Relaxed crystal structures

NiCu2GeP4 (I4/mmm), relaxed in r2SCAN+rVV10:
{"group": "I4/mmm", "cell": {"a": 3.446, "c": 19.03}, "sites": [["Ni", "2a", 0, 0, 0], ["Cu", "4e", 0, 0, 0.2366], ["Ge", "2b", 0, 0, 0.5], ["P", "4e", 0, 0, 0.1163], ["P", "4e", 0, 0, 0.3543]]}

NiCu2GeP4 (I-4), relaxed in r2SCAN+rVV10:
{"group": "I-4", "cell": {"a": 5.194, "c": 10.249}, "sites": [["Cu", "2a", 0, 0, 0], ["Cu", "2c", 0, 0.5, 0.25], ["Ni", "2d", 0, 0.5, 0.75], ["Ge", "2b", 0, 0, 0.5], ["P", "8g", 0.2504, 0.2338, 0.1317]]}

NiCu4P3 (Cc), no spin, relaxed in r2SCAN+rVV10:
{"group": "Cc", "cell": {"a": 14.348, "b": 5.658, "c": 5.577, "beta": 110.42}, "sites": [["Ni", "4a", 0, 0.2497, 0], ["Cu", "4a", 0.1411, 0.0106, 0.8066], ["Cu", "4a", 0.1568, 0.4948, 0.2935], ["Cu", "4a", 0.3285, 0.0051, 0.9631], ["Cu", "4a", 0.3443, 0.4842, 0.4619], ["P", "4a", 0.2434, 0.2493, 0.6338], ["P", "4a", 0.4909, 0.3947, 0.8544], ["P", "4a", 0.4921, 0.1123, 0.1289]]}

NiCu2GeP4 (P21), relaxed in r2SCAN+rVV10:
{"group": "P2_1", "cell": {"a": 5.413, "b": 5.382, "c": 42.571, "beta": 89.03}, "sites": [["Ni", "2a", 0.7497, 0, -0.0002], ["P", "2a", 0.632, 0.6151, 0.0147], ["P", "2a", 0.1308, 0.8846, 0.0147], ["P", "2a", 0.1244, 0.3831, 0.0492], ["P", "2a", 0.6227, 0.1144, 0.0489], ["Ni", "2a", 0.7393, 0.4976, 0.0636], ["Ni", "2a", 0.2381, -0.0013, 0.0638], ["P", "2a", 0.3553, 0.6141, 0.0785], ["P", "2a", 0.8541, 0.8805, 0.0776], ["P", "2a", 0.8417, 0.3769, 0.1139], ["P", "2a", 0.3407, 0.107, 0.1152], ["Ni", "2a", 0.7199, -0.0081, 0.1254], ["Ni", "2a", 0.225, 0.4954, 0.1264], ["P", "2a", 0.5941, 0.6151, 0.1416], ["P", "2a", 0.0805, 0.8769, 0.1429], ["Cu", "2a", 0.8212, 0.1438, 0.1774], ["Cu", "2a", 0.7275, 0.5943, 0.1937], ["Cu", "2a", 0.333, 0.1727, 0.1746], ["Cu", "2a", 0.267, 0.6534, 0.1817], ["P", "2a", 0.0453, 0.3703, 0.2141], ["P", "2a", 0.5262, 0.9412, 0.2134], ["Cu", "2a", 0.9318, -0.0284, 0.2285], ["Cu", "2a", 0.822, 0.586, 0.2537], ["Cu", "2a", 0.2999, 0.1226, 0.2542], ["Cu", "2a", 0.3663, 0.5818, 0.2366], ["P", "2a", 0.532, 0.3852, 0.2816], ["P", "2a", 0.0303, 0.8761, 0.2812], ["Ge", "2a", 0.777, 0.1271, 0.3139], ["Ge", "2a", 0.2791, 0.6302, 0.3148], ["P", "2a", 0.0107, 0.3871, 0.3471], ["P", "2a", 0.5311, 0.8756, 0.3476], ["Cu", "2a", 0.7677, 0.6306, 0.3768], ["Ge", "2a", 0.2663, 0.1321, 0.3781], ["P", "2a", 0.53, 0.3801, 0.4073], ["P", "2a", -0.0051, 0.8836, 0.4073], ["Cu", "2a", 0.7583, 0.1319, 0.4384], ["Ge", "2a", 0.2588, 0.632, 0.4357], ["P", "2a", -0.0038, 0.3798, 0.4672], ["P", "2a", 0.5129, 0.884, 0.4672], ["Ge", "2a", 0.7499, 0.6318, 0.5007]]}

NiCu2GeP4 (P21), relaxed in r2SCAN+rVV10:
{"group": "P2_1", "cell": {"a": 5.494, "b": 5.402, "c": 42.279, "beta": 93.74}, "sites": [["Ni", "2a", 0.7502, -0.0024, 0.0001], ["P", "2a", 0.6322, 0.6194, 0.0129], ["P", "2a", 0.133, 0.8758, 0.0126], ["P", "2a", 0.2825, 0.3759, 0.0514], ["P", "2a", 0.7831, 0.1185, 0.0516], ["Ni", "2a", 0.1659, -0.0015, 0.0638], ["Ni", "2a", 0.6639, 0.4956, 0.0641], ["P", "2a", 0.045, 0.6224, 0.0764], ["P", "2a", 0.5454, 0.8708, 0.0763], ["P", "2a", 0.6859, 0.3715, 0.118], ["P", "2a", 0.1903, 0.1225, 0.1171], ["Ni", "2a", 0.567, 0.9908, 0.1269], ["Ni", "2a", 0.0673, 0.5, 0.1268], ["P", "2a", 0.4388, 0.6196, 0.1415], ["P", "2a", 0.9365, 0.8748, 0.1382], ["Cu", "2a", 0.5477, 0.2576, 0.1777], ["Cu", "2a", 0.5676, 0.7124, 0.1929], ["Cu", "2a", 0.0352, 0.1892, 0.178], ["Cu", "2a", 0.0978, 0.6933, 0.1821], ["P", "2a", 0.8639, 0.4601, 0.2147], ["P", "2a", 0.3311, 1.01, 0.2131], ["Cu", "2a", 0.7458, 1.0713, 0.2271], ["Cu", "2a", 0.6631, 0.6761, 0.2539], ["Cu", "2a", 0.1402, 0.2014, 0.2545], ["Cu", "2a", 0.2187, 0.6439, 0.2368], ["P", "2a", 0.3947, 0.4649, 0.2818], ["P", "2a", 0.891, 0.9576, 0.2809], ["Ge", "2a", 0.6608, 0.2058, 0.314], ["Ge", "2a", 0.1605, 0.7109, 0.3148], ["P", "2a", 0.9132, 0.4684, 0.3472], ["P", "2a", 0.4335, 0.9561, 0.3476], ["Cu", "2a", 0.6891, 0.712, 0.3769], ["Ge", "2a", 0.1888, 0.2133, 0.3781], ["P", "2a", 0.4691, 0.4614, 0.4073], ["P", "2a", 0.9377, 0.9648, 0.4073], ["Cu", "2a", 0.7191, 0.2131, 0.4383], ["Ge", "2a", 0.2178, 0.7133, 0.4357], ["P", "2a", 0.9754, 0.4609, 0.4671], ["P", "2a", 0.4916, 0.9656, 0.4671], ["Ge", "2a", 0.7504, 0.7132, 0.5007]]}

NiCu2GeP4 (P1), relaxed in r2SCAN+rVV10:
{"group": "P1", "cell": {"a": 5.485, "b": 5.408, "c": 41.767, "alpha": 91.87, "beta": 90.2, "gamma": 89.93}, "sites": [["Ni", "1a", 0.75, 0, 0], ["Ni", "1a", 0.2508, 0.5005, -0.0002], ["P", "1a", 0.6271, 0.6254, 0.0132], ["P", "1a", 0.1276, 0.8821, 0.0129], ["P", "1a", 0.2603, 0.392, 0.0519], ["P", "1a", 0.7597, 0.1346, 0.0521], ["Ni", "1a", 0.1369, 0.018, 0.0646], ["Ni", "1a", 0.6366, 0.5153, 0.0647], ["P", "1a", 0.0121, 0.645, 0.0772], ["P", "1a", 0.5119, 0.8946, 0.0774], ["P", "1a", 0.6387, 0.4042, 0.1183], ["P", "1a", 0.1386, 0.156, 0.1183], ["Ni", "1a", 0.5135, 0.0283, 0.1285], ["Ni", "1a", 0.0137, 0.537, 0.1283], ["P", "1a", 0.3788, 0.6568, 0.1417], ["P", "1a", 0.879, 0.915, 0.1416], ["Cu", "1a", 0.4644, 0.3427, 0.1816], ["Cu", "1a", 0.5606, 0.8603, 0.1851], ["Cu", "1a", 0.9642, 0.2489, 0.1814], ["Cu", "1a", 0.061, 0.733, 0.185], ["P", "1a", 0.2568, 0.0606, 0.2137], ["P", "1a", 0.7584, 0.5472, 0.2136], ["Cu", "1a", 0.0111, 0.3106, 0.2469], ["Cu", "1a", 0.5114, 0.3138, 0.2465], ["Cu", "1a", 0.013, 0.8091, 0.2462], ["Cu", "1a", 0.5132, 0.8151, 0.2463], ["P", "1a", 0.2632, 0.5716, 0.2792], ["P", "1a", 0.7618, 0.0694, 0.2793], ["Cu", "1a", 0.0134, 0.3281, 0.3119], ["Cu", "1a", 0.5133, 0.3293, 0.311], ["Cu", "1a", 0.0147, 0.8283, 0.3112], ["Cu", "1a", 0.5141, 0.829, 0.3121], ["P", "1a", 0.2661, 0.0874, 0.3438], ["P", "1a", 0.7642, 0.5867, 0.3437], ["Cu", "1a", 0.016, 0.3458, 0.3776], ["Cu", "1a", 0.5164, 0.3447, 0.3753], ["Cu", "1a", 0.0164, 0.8444, 0.3746], ["Cu", "1a", 0.5163, 0.8458, 0.3782], ["P", "1a", 0.2648, 0.6019, 0.4083], ["P", "1a", 0.7701, 0.1041, 0.4083], ["Cu", "1a", 0.5189, 0.3614, 0.4389], ["Ge", "1a", 0.019, 0.8618, 0.4419], ["P", "1a", 0.2696, 0.1402, 0.4702], ["P", "1a", 0.77, 0.5979, 0.4703], ["Cu", "1a", 0.0208, 0.3768, 0.502], ["Ge", "1a", 0.5205, 0.8763, 0.4985], ["P", "1a", 0.2691, 0.6274, 0.5306], ["P", "1a", 0.7737, 0.1411, 0.5307], ["Ge", "1a", 0.5227, 0.3933, 0.5644], ["Ge", "1a", 0.0222, 0.8923, 0.5632], ["P", "1a", 0.2752, 0.1426, 0.597], ["P", "1a", 0.7718, 0.6595, 0.5973], ["Ge", "1a", 0.025, 0.408, 0.6288], ["Cu", "1a", 0.5237, 0.9091, 0.6263], ["P", "1a", 0.2759, 0.6844, 0.6576], ["P", "1a", 0.7732, 0.149, 0.6577], ["Ge", "1a", 0.528, 0.427, 0.6869], ["Cu", "1a", 0.0228, 0.9209, 0.6886], ["P", "1a", 0.2708, 0.1708, 0.7172], ["P", "1a", 0.7842, 0.6915, 0.7192], ["Ge", "1a", 0.0336, 0.4317, 0.7514], ["Ge", "1a", 0.5217, 0.9471, 0.7515], ["P", "1a", 0.2662, 0.7099, 0.7842], ["P", "1a", 0.7732, 0.2008, 0.7858], ["Ge", "1a", 0.9188, 0.87, 0.8178], ["Ge", "1a", 0.5871, 0.5442, 0.8164], ["P", "1a", 0.1071, 0.3462, 0.8553], ["P", "1a", 0.6021, 0.0811, 0.8576], ["Ni", "1a", 0.982, 0.9738, 0.8715], ["Ni", "1a", 0.4865, 0.4626, 0.8699], ["P", "1a", 0.8674, 0.5883, 0.8833], ["P", "1a", 0.3585, 0.8453, 0.8824], ["P", "1a", 0.486, 0.3579, 0.9215], ["P", "1a", 0.9846, 0.1046, 0.9223], ["Ni", "1a", 0.3622, 0.9831, 0.935], ["Ni", "1a", 0.8622, 0.4848, 0.9354], ["P", "1a", 0.2404, 0.6092, 0.9478], ["P", "1a", 0.7395, 0.8656, 0.9482], ["P", "1a", 0.8726, 0.3752, 0.9871], ["P", "1a", 0.373, 0.1187, 0.9867]]}

NiCu2GeP4 (P21), relaxed in r2SCAN+rVV10:
{"group": "P2_1", "cell": {"a": 5.51, "b": 5.416, "c": 41.729, "beta": 93.8}, "sites": [["Ni", "2a", 0.75, 0.0016, 0], ["P", "2a", 0.6326, 0.6233, 0.013], ["P", "2a", 0.1326, 0.8799, 0.0129], ["P", "2a", 0.2846, 0.3802, 0.0521], ["P", "2a", 0.7847, 0.1226, 0.0522], ["Ni", "2a", 0.1669, 0.0027, 0.0647], ["Ni", "2a", 0.6667, 0.5, 0.0648], ["P", "2a", 0.0476, 0.6265, 0.0773], ["P", "2a", 0.5474, 0.8762, 0.0774], ["P", "2a", 0.694, 0.3743, 0.1187], ["P", "2a", 0.194, 0.1262, 0.1185], ["Ni", "2a", 0.5734, 0.9956, 0.1287], ["Ni", "2a", 0.0733, 0.5052, 0.1285], ["P", "2a", 0.444, 0.6209, 0.1418], ["P", "2a", 0.9445, 0.8802, 0.1417], ["Cu", "2a", 0.5526, 0.289, 0.1809], ["Cu", "2a", 0.6381, 0.8036, 0.1864], ["Cu", "2a", 0.0423, 0.1972, 0.1829], ["Cu", "2a", 0.1409, 0.6872, 0.1849], ["P", "2a", 0.3555, 0.0082, 0.2139], ["P", "2a", 0.8544, 0.4895, 0.2139], ["Cu", "2a", 0.1276, 0.2458, 0.2499], ["Cu", "2a", 0.6216, 0.2506, 0.2459], ["Cu", "2a", 0.1256, 0.7443, 0.2446], ["Cu", "2a", 0.6265, 0.7511, 0.2493], ["P", "2a", 0.3916, 0.5002, 0.2799], ["P", "2a", 0.8896, -0.001, 0.28], ["Cu", "2a", 0.6555, 0.2491, 0.3109], ["Ge", "2a", 0.1556, 0.7489, 0.3114], ["P", "2a", 0.4299, 0.0091, 0.3415], ["P", "2a", 0.9118, 0.4889, 0.3416], ["Ge", "2a", 0.1869, 0.2485, 0.3745], ["Ge", "2a", 0.6872, 0.749, 0.3743], ["P", "2a", 0.4459, 0.5077, 0.4077], ["P", "2a", 0.9613, 0.9901, 0.4078], ["Ge", "2a", 0.7185, 0.2491, 0.4375], ["Cu", "2a", 0.219, 0.749, 0.4379], ["P", "2a", 0.4768, 0.9924, 0.4677], ["P", "2a", 0.9908, 0.5058, 0.4677], ["Ge", "2a", 0.2499, 0.2491, 0.5]]}

NiCu2GeP4 (Pmn21), relaxed in r2SCAN+rVV10:
{"group": "Pmn2_1", "cell": {"a": 3.641, "b": 14.102, "c": 4.753}, "sites": [["Ni", "2a", 0, 0.2612, 0], ["P", "2a", 0, 0.4126, 0.1702], ["P", "2a", 0, 0.1005, 0.8529], ["P", "2a", 0, 0.7841, 0.7939], ["P", "2a", 0, 0.7108, 0.2084], ["Ge", "2a", 0, 0.5656, -0.025], ["Cu", "2a", 0, 0.9171, 0.0558], ["Cu", "2a", 0, 0.9659, 0.5553]]}

NiCu2GaP4 (Pmn21), relaxed in r2SCAN+rVV10:
{"group": "Pmn2_1", "cell": {"a": 3.654, "b": 14.155, "c": 4.671}, "sites": [["Ni", "2a", 0, 0.2599, 0], ["P", "2a", 0, 0.411, 0.1686], ["P", "2a", 0, 0.1037, 0.8442], ["P", "2a", 0, 0.782, 0.7988], ["P", "2a", 0, 0.7034, 0.2148], ["Ga", "2a", 0, 0.5596, -0.04], ["Cu", "2a", 0, 0.918, 0.043], ["Cu", "2a", 0, 0.9674, 0.5419]]}

NiCu2GeP4 (P21/c), relaxed in r2SCAN+rVV10:
{"group": "P2_1/c", "cell": {"a": 14.777, "b": 5.656, "c": 5.662, "beta": 96.02}, "sites": [["Ni", "4e", 0.0933, 0.0134, 0.2151], ["Cu", "4e", 0.3962, 0.1032, 0.6585], ["Cu", "4e", 0.4754, 0.7134, 0.5076], ["Ge", "4e", 0.2459, 0.5759, 0.6404], ["P", "4e", 0.0554, 0.6314, 0.3332], ["P", "4e", 0.1247, 0.1129, 0.6005], ["P", "4e", 0.2599, 0.5223, 0.2329], ["P", "4e", 0.4038, 0.0062, 0.265]]}

Ni2Cu7Ge3P10 (P1), no spin, relaxed in r2SCAN+rVV10:
{"group": "P1", "cell": {"a": 5.471, "b": 5.388, "c": 23.307, "alpha": 93.12, "beta": 93.13, "gamma": 89.89}, "sites": [["Ni", "1a", 0.131, 0.006, 0], ["Ni", "1a", 0.6353, 0.4913, 0.0003], ["P", "1a", 0.0118, 0.6305, 0.0212], ["P", "1a", 0.5083, 0.8734, 0.0207], ["P", "1a", 0.6449, 0.3938, 0.0953], ["P", "1a", 0.1448, 0.148, 0.0949], ["Ni", "1a", 0.5222, 0.0206, 0.1138], ["Ni", "1a", 0.0225, 0.5301, 0.1138], ["P", "1a", 0.3935, 0.6517, 0.1369], ["P", "1a", 0.8935, 0.9105, 0.1369], ["Cu", "1a", 0.4786, 0.348, 0.2085], ["Cu", "1a", -0.0277, 0.2462, 0.2095], ["Cu", "1a", 0.5832, 0.8683, 0.2161], ["Cu", "1a", 0.0909, 0.7284, 0.2154], ["P", "1a", 0.2841, 0.0714, 0.2666], ["P", "1a", 0.7898, 0.5573, 0.2666], ["Cu", "1a", 0.0545, 0.3251, 0.3311], ["Cu", "1a", 0.5521, 0.3276, 0.3227], ["Cu", "1a", 0.0555, 0.8237, 0.3243], ["Cu", "1a", 0.5557, 0.8286, 0.3281], ["P", "1a", 0.3214, 0.5939, 0.3843], ["P", "1a", 0.8114, 0.0882, 0.3845], ["Ge", "1a", 0.5803, 0.3559, 0.4457], ["Cu", "1a", 0.0792, 0.8537, 0.4389], ["P", "1a", 0.3382, 0.098, 0.4959], ["P", "1a", 0.8447, 0.6385, 0.4959], ["Ge", "1a", 0.1038, 0.3805, 0.5492], ["Cu", "1a", 0.6041, 0.8813, 0.5515], ["P", "1a", 0.3735, 0.653, 0.6047], ["P", "1a", 0.8596, 0.1344, 0.6047], ["Ge", "1a", 0.631, 0.4077, 0.665], ["Ge", "1a", 0.1311, 0.9077, 0.6656], ["P", "1a", 0.3988, 0.1685, 0.7241], ["P", "1a", 0.8951, 0.67, 0.7245], ["Cu", "1a", 0.1556, 0.4255, 0.7739], ["Cu", "1a", 0.6589, 0.9314, 0.7743], ["P", "1a", 0.436, 0.6832, 0.8304], ["P", "1a", 0.9355, 0.1721, 0.831], ["Cu", "1a", 0.1633, 0.4739, 0.8832], ["Cu", "1a", 0.62, 0.0249, 0.8819], ["Ge", "1a", 0.1723, 0.933, 0.8979], ["Ge", "1a", 0.7207, 0.5072, 0.8982], ["P", "1a", 0.2553, 0.3789, 0.9763], ["P", "1a", 0.7462, 0.1065, 0.9762]]}
